Relaxed structures: P-3m1 Nd2O3(0001) on Fm-3m NaF(100)

5 cells of Nd2O3(0001) on 6 of NaF(100), with [1-100] along [011]; the film is strained by +0.4% and −3.4% in the plane and +2.2% along its normal. The learned potential PET-MAD placed the film on the substrate, for up to three pairs of terminations. DFT then relaxed up to 6 Å on each side of the interface, with the rest of the substrate held and the rest of the film rigid, and the same atoms of each slab alone.

The interface (48 F, 48 Na, 40 Nd and 60 O atoms), relaxed in r2SCAN+rVV10:
196
Lattice="-6.4288 0 0 -3.2144 -9.6432 0 0 0 56" pbc="T T F"
F -6.427 -6.431 7.221
F -3.212 -6.431 7.221
F -6.427 -3.216 7.221
F -3.212 -3.216 7.221
F -6.427 -0.002 7.221
F -3.212 -0.002 7.221
Na -8.035 -8.039 7.257
Na -4.821 -8.039 7.257
Na -8.035 -4.824 7.257
Na -4.821 -4.824 7.257
Na -4.821 -1.61 7.257
Na -1.607 -1.61 7.257
Na -9.637 -9.64 9.531
Na -6.423 -9.64 9.531
F -8.028 -8.032 9.537
F -4.814 -8.032 9.537
Na -6.423 -6.426 9.531
Na -3.209 -6.426 9.531
F -8.028 -4.818 9.537
F -4.814 -4.818 9.537
Na -6.423 -3.212 9.531
Na -3.209 -3.212 9.531
F -4.814 -1.603 9.537
F -1.6 -1.603 9.537
Na -8.036 -8.036 11.825
Na -4.822 -8.036 11.825
F -6.429 -6.429 11.825
F -3.214 -6.429 11.825
Na -4.822 -4.822 11.825
Na -1.607 -4.822 11.825
F -6.429 -3.214 11.825
F -3.214 -3.214 11.825
Na -4.822 -1.607 11.825
Na -1.607 -1.607 11.825
F -3.214 0 11.825
F 0 0 11.825
F -8.036 -8.036 14.098
F -4.822 -8.036 14.098
Na -6.429 -6.429 14.098
Na -3.214 -6.429 14.098
F -4.822 -4.822 14.098
F -1.607 -4.822 14.098
Na -6.429 -3.214 14.098
Na -3.214 -3.214 14.098
F -4.822 -1.607 14.098
F -1.607 -1.607 14.098
Na -3.214 0 14.098
Na 0 0 14.098
Na -8.036 -8.036 16.371
Na -4.822 -8.036 16.371
F -6.429 -6.429 16.371
F -3.214 -6.429 16.371
Na -4.822 -4.822 16.371
Na -1.607 -4.822 16.371
F -6.429 -3.214 16.371
F -3.214 -3.214 16.371
Na -4.822 -1.607 16.371
Na -1.607 -1.607 16.371
F -3.214 0 16.371
F 0 0 16.371
F -8.034 -8.034 18.664
F -4.818 -8.041 18.659
Na -6.43 -6.426 18.665
Na -3.208 -6.428 18.669
F -8.033 -4.816 18.669
F -4.819 -4.831 18.672
Na -6.42 -3.22 18.671
Na -3.217 -3.221 18.664
F -4.819 -1.612 18.663
F -1.603 -1.607 18.66
Na -6.417 -0.002 18.666
Na -3.22 -0.002 18.655
Na -4.829 -8.049 20.926
Na -1.615 -1.605 20.925
F -3.249 -0.003 20.941
Na -8.016 -8.027 20.969
F -6.442 -6.423 20.956
F -3.19 -6.446 20.969
Na -4.815 -4.849 20.992
Na -1.603 -4.803 20.975
F -6.397 -3.208 20.975
F -3.235 -3.228 20.956
Na -4.801 -1.621 20.969
F -6.38 -0.004 20.973
F -4.855 -8.071 23.114
F -1.645 -1.587 23.11
Na -0.012 -0.011 23.242
Na -3.217 -6.519 23.257
Na -6.431 -6.374 23.269
F -4.798 -4.913 23.325
F -1.595 -4.758 23.253
Na -3.209 -3.274 23.272
Na -6.44 -3.143 23.264
Na -3.201 -0.002 23.261
F -7.984 -7.998 23.496
F -4.77 -1.648 23.5
O -6.643 -9.61 25.561
O -3.526 -7.654 25.624
O -6.699 -5.786 25.593
O -3.465 -3.774 25.586
O -6.742 -1.912 25.629
Nd -7.748 -7.721 26.164
Nd -4.532 -1.855 26.162
Nd -4.533 -5.689 26.252
Nd -1.319 -3.868 26.303
Nd -4.537 -9.603 26.383
O -8.84 -9.602 27.756
O -5.679 -7.715 27.806
O -2.456 -5.693 27.784
O -5.656 -3.874 27.778
O -2.459 -1.862 27.808
Nd -6.789 -9.606 29.29
Nd -3.571 -7.662 29.295
Nd -6.786 -5.764 29.289
Nd -3.574 -3.812 29.29
Nd -6.784 -1.901 29.301
O -4.586 -9.605 29.952
O -7.824 -7.678 29.972
O -4.601 -5.747 29.968
O -1.383 -3.824 29.961
O -4.609 -1.892 29.972
O -6.808 -9.607 31.708
O -3.594 -7.678 31.708
O -6.808 -5.75 31.708
O -3.594 -3.821 31.708
O -6.808 -1.892 31.708
Nd -4.619 -9.606 32.378
Nd -7.833 -7.677 32.378
Nd -4.619 -5.749 32.378
Nd -1.404 -3.82 32.378
Nd -4.619 -1.891 32.378
O -8.93 -9.609 33.898
O -5.715 -7.681 33.898
O -2.501 -5.752 33.898
O -5.715 -3.823 33.898
O -2.501 -1.895 33.898
Nd -6.813 -9.605 35.417
Nd -3.598 -7.677 35.417
Nd -6.813 -5.748 35.417
Nd -3.598 -3.82 35.417
Nd -6.813 -1.891 35.417
O -4.625 -9.607 36.088
O -7.839 -7.678 36.088
O -4.625 -5.749 36.088
O -1.411 -3.821 36.088
O -4.625 -1.892 36.088
O -6.808 -9.607 37.821
O -3.594 -7.678 37.821
O -6.808 -5.75 37.821
O -3.594 -3.821 37.821
O -6.808 -1.892 37.821
Nd -4.619 -9.606 38.491
Nd -7.833 -7.677 38.491
Nd -4.619 -5.749 38.491
Nd -1.404 -3.82 38.491
Nd -4.619 -1.891 38.491
O -8.93 -9.609 40.011
O -5.715 -7.681 40.011
O -2.501 -5.752 40.011
O -5.715 -3.823 40.011
O -2.501 -1.895 40.011
Nd -6.813 -9.605 41.53
Nd -3.598 -7.677 41.53
Nd -6.813 -5.748 41.53
Nd -3.598 -3.82 41.53
Nd -6.813 -1.891 41.53
O -4.625 -9.607 42.201
O -7.839 -7.678 42.201
O -4.625 -5.749 42.201
O -1.411 -3.821 42.201
O -4.625 -1.892 42.201
O -6.826 -9.606 44.005
O -3.611 -7.678 44.005
O -6.826 -5.749 44.005
O -3.611 -3.821 44.005
O -6.826 -1.892 44.005
Nd -4.642 -9.607 44.729
Nd -7.856 -7.678 44.729
Nd -4.642 -5.75 44.729
Nd -1.427 -3.821 44.729
Nd -4.642 -1.893 44.729
O -8.965 -9.603 46.291
O -5.751 -7.675 46.291
O -2.536 -5.746 46.291
O -5.751 -3.817 46.291
O -2.536 -1.889 46.291
Nd -6.889 -9.606 47.885
Nd -3.675 -7.677 47.885
Nd -6.889 -5.749 47.885
Nd -3.675 -3.82 47.885
Nd -6.889 -1.891 47.885
O -4.707 -9.607 48.599
O -7.921 -7.678 48.599
O -4.707 -5.749 48.599
O -1.493 -3.821 48.599
O -4.707 -1.892 48.599

The strained slab of P-3m1 Nd2O3(0001) alone (40 Nd and 60 O atoms), relaxed in r2SCAN+rVV10:
100
Lattice="-6.4288 0 0 -3.2144 -9.6432 0 0 0 38.4" pbc="T T F"
O -6.686 -9.617 7.801
O -3.471 -7.688 7.803
O -6.686 -5.76 7.802
O -3.472 -3.831 7.803
O -6.686 -1.903 7.806
Nd -4.5 -9.616 8.481
Nd -7.715 -7.689 8.481
Nd -4.5 -5.76 8.481
Nd -1.286 -3.833 8.481
Nd -4.5 -1.902 8.481
O -8.861 -9.616 10.018
O -5.647 -7.689 10.017
O -2.433 -5.758 10.018
O -5.649 -3.833 10.019
O -2.435 -1.901 10.019
Nd -6.77 -9.618 11.531
Nd -3.555 -7.689 11.531
Nd -6.769 -5.76 11.531
Nd -3.556 -3.832 11.531
Nd -6.77 -1.903 11.531
O -4.584 -9.617 12.207
O -7.798 -7.689 12.207
O -4.584 -5.76 12.207
O -1.37 -3.831 12.207
O -4.585 -1.903 12.207
O -6.791 -9.618 13.957
O -3.577 -7.689 13.957
O -6.791 -5.761 13.957
O -3.577 -3.832 13.957
O -6.791 -1.903 13.957
Nd -4.601 -9.617 14.627
Nd -7.816 -7.688 14.627
Nd -4.601 -5.76 14.627
Nd -1.387 -3.831 14.627
Nd -4.601 -1.902 14.627
O -8.913 -9.62 16.147
O -5.698 -7.692 16.147
O -2.484 -5.763 16.147
O -5.698 -3.834 16.147
O -2.484 -1.906 16.147
Nd -6.795 -9.616 17.666
Nd -3.581 -7.688 17.666
Nd -6.795 -5.759 17.666
Nd -3.581 -3.83 17.666
Nd -6.795 -1.902 17.666
O -4.608 -9.617 18.337
O -7.822 -7.689 18.337
O -4.608 -5.76 18.337
O -1.393 -3.832 18.337
O -4.608 -1.903 18.337
O -6.791 -9.618 20.069
O -3.577 -7.689 20.069
O -6.791 -5.761 20.069
O -3.577 -3.832 20.069
O -6.791 -1.903 20.069
Nd -4.601 -9.617 20.74
Nd -7.816 -7.688 20.74
Nd -4.601 -5.76 20.74
Nd -1.387 -3.831 20.74
Nd -4.601 -1.902 20.74
O -8.913 -9.62 22.26
O -5.698 -7.692 22.26
O -2.484 -5.763 22.26
O -5.698 -3.834 22.26
O -2.484 -1.906 22.26
Nd -6.795 -9.616 23.779
Nd -3.581 -7.688 23.779
Nd -6.795 -5.759 23.779
Nd -3.581 -3.83 23.779
Nd -6.795 -1.902 23.779
O -4.608 -9.617 24.45
O -7.822 -7.689 24.45
O -4.608 -5.76 24.45
O -1.393 -3.832 24.45
O -4.608 -1.903 24.45
O -6.809 -9.617 26.254
O -3.594 -7.689 26.254
O -6.809 -5.76 26.254
O -3.594 -3.831 26.254
O -6.809 -1.903 26.254
Nd -4.624 -9.618 26.977
Nd -7.839 -7.689 26.977
Nd -4.624 -5.761 26.977
Nd -1.41 -3.832 26.977
Nd -4.624 -1.904 26.977
O -8.948 -9.614 28.539
O -5.733 -7.686 28.539
O -2.519 -5.757 28.539
O -5.733 -3.828 28.539
O -2.519 -1.9 28.539
Nd -6.872 -9.617 30.133
Nd -3.658 -7.688 30.133
Nd -6.872 -5.76 30.133
Nd -3.658 -3.831 30.133
Nd -6.872 -1.902 30.133
O -4.69 -9.617 30.848
O -7.904 -7.689 30.848
O -4.69 -5.76 30.848
O -1.475 -3.832 30.848
O -4.69 -1.903 30.848
